Relaxed surfaces of CuTi2 (I4/mmm)

Miller indices refer to the conventional cell with roughly a = 2.9 Å, c = 10.6 Å. A slab's termination, or an adsorbate's site, needn't be the most stable one. Unless it was free, the lattice is the bulk crystal's, which may come from another functional.

A (001) slab (3 Cu and 6 Ti atoms), relaxed in r2SCAN with the first 3 atoms held:
9
Lattice="2.9223 0 0 0 2.9223 0 0 0 28.999" pbc="T T F"
Cu 1.461 1.461 12.691
Ti 0 0 14.413
Ti 1.461 1.461 16.308
Cu 0 0 7.431
Ti 1.461 1.461 9.059
Ti 0 0 10.962
Cu 0 0 18.039
Ti 1.461 1.461 19.747
Ti 0 0 21.563

A (103) slab (7 Cu and 14 Ti atoms), relaxed in r2SCAN:
21
Lattice="2.9223 0 0 -1.4611 6.9091 0 0 0 28.326" pbc="T T F"
Ti 0 1.027 7.414
Ti 0 5.549 7.394
Cu 1.461 3.287 7.537
Cu 1.461 1.291 9.584
Ti 0 3.593 9.635
Ti 1.461 5.983 9.685
Ti 0 1.738 11.853
Cu 0 6.397 11.897
Ti 1.461 4.14 11.954
Ti 1.461 6.81 14.129
Ti 1.461 2.286 14.196
Cu 0 4.548 14.163
Cu 0 2.699 16.429
Ti 1.461 4.957 16.372
Ti 1.461 0.449 16.473
Ti 1.461 3.113 18.641
Cu 0 0.896 18.742
Ti 0 5.503 18.691
Cu 1.461 5.809 20.789
Ti 1.461 1.161 20.912
Ti 0 3.547 20.932

A (110) slab (8 Cu and 16 Ti atoms), relaxed in r2SCAN:
24
Lattice="4.1327 0 0 -2.0664 5.3406 0 0 0 29.1645" pbc="T T F"
Ti 2.066 1.662 7.422
Ti 0 3.679 7.422
Cu 0 0 7.531
Cu 2.066 0 9.386
Ti 0 1.736 9.407
Ti 2.066 3.605 9.407
Cu 0 0 11.488
Ti 2.066 1.723 11.486
Ti 0 3.618 11.486
Cu 2.066 0 13.55
Ti 0 1.721 13.547
Ti 2.066 3.619 13.547
Cu 0 0 15.615
Ti 2.066 1.721 15.617
Ti 0 3.619 15.617
Cu 2.066 0 17.677
Ti 0 1.723 17.678
Ti 2.066 3.618 17.678
Cu 0 0 19.779
Ti 2.066 1.736 19.758
Ti 0 3.605 19.758
Cu 2.066 0 21.634
Ti 0 1.662 21.743
Ti 2.066 3.679 21.743

A (105) slab (18 Cu and 36 Ti atoms), relaxed in r2SCAN:
54
Lattice="2.9223 0 0 0 18.0992 0 0 0 30.2211" pbc="T T F"
Cu 0 0.002 7.568
Ti 1.461 2.296 8.099
Ti 0 11.515 8.106
Ti 0 4.614 8.491
Ti 1.461 13.741 8.464
Cu 1.461 6.789 9.17
Cu 0 15.897 9.15
Ti 0 9.008 9.549
Ti 1.461 18.063 9.659
Ti 0 2.235 10.439
Ti 1.461 11.263 10.397
Cu 1.461 4.409 10.609
Cu 0 13.446 10.565
Ti 0 6.541 11.287
Ti 1.461 15.563 11.312
Ti 1.461 8.827 11.93
Ti 0 17.853 12.031
Cu 1.461 1.891 12.675
Cu 0 10.945 12.676
Ti 1.461 13.19 12.949
Ti 0 4.15 12.964
Ti 1.461 6.459 13.678
Ti 0 15.488 13.715
Cu 0 8.648 14.207
Cu 1.461 17.683 14.29
Ti 0 1.801 14.86
Ti 1.461 10.851 14.86
Ti 1.461 4.115 15.362
Ti 0 13.165 15.361
Cu 0 6.333 15.931
Cu 1.461 15.368 16.014
Ti 1.461 8.527 16.506
Ti 0 17.557 16.543
Ti 1.461 1.767 17.257
Ti 0 10.825 17.272
Cu 0 4.025 17.546
Cu 1.461 13.07 17.545
Ti 1.461 6.163 18.19
Ti 0 15.188 18.291
Ti 0 8.452 18.909
Ti 1.461 17.475 18.934
Cu 0 1.507 19.612
Cu 1.461 10.569 19.657
Ti 1.461 3.682 19.783
Ti 0 12.753 19.825
Ti 0 5.952 20.562
Ti 1.461 15.007 20.672
Cu 1.461 8.119 21.071
Cu 0 17.227 21.051
Ti 1.461 1.302 21.73
Ti 0 10.274 21.757
Ti 0 3.62 22.123
Ti 1.461 12.5 22.115
Cu 1.461 5.915 22.653
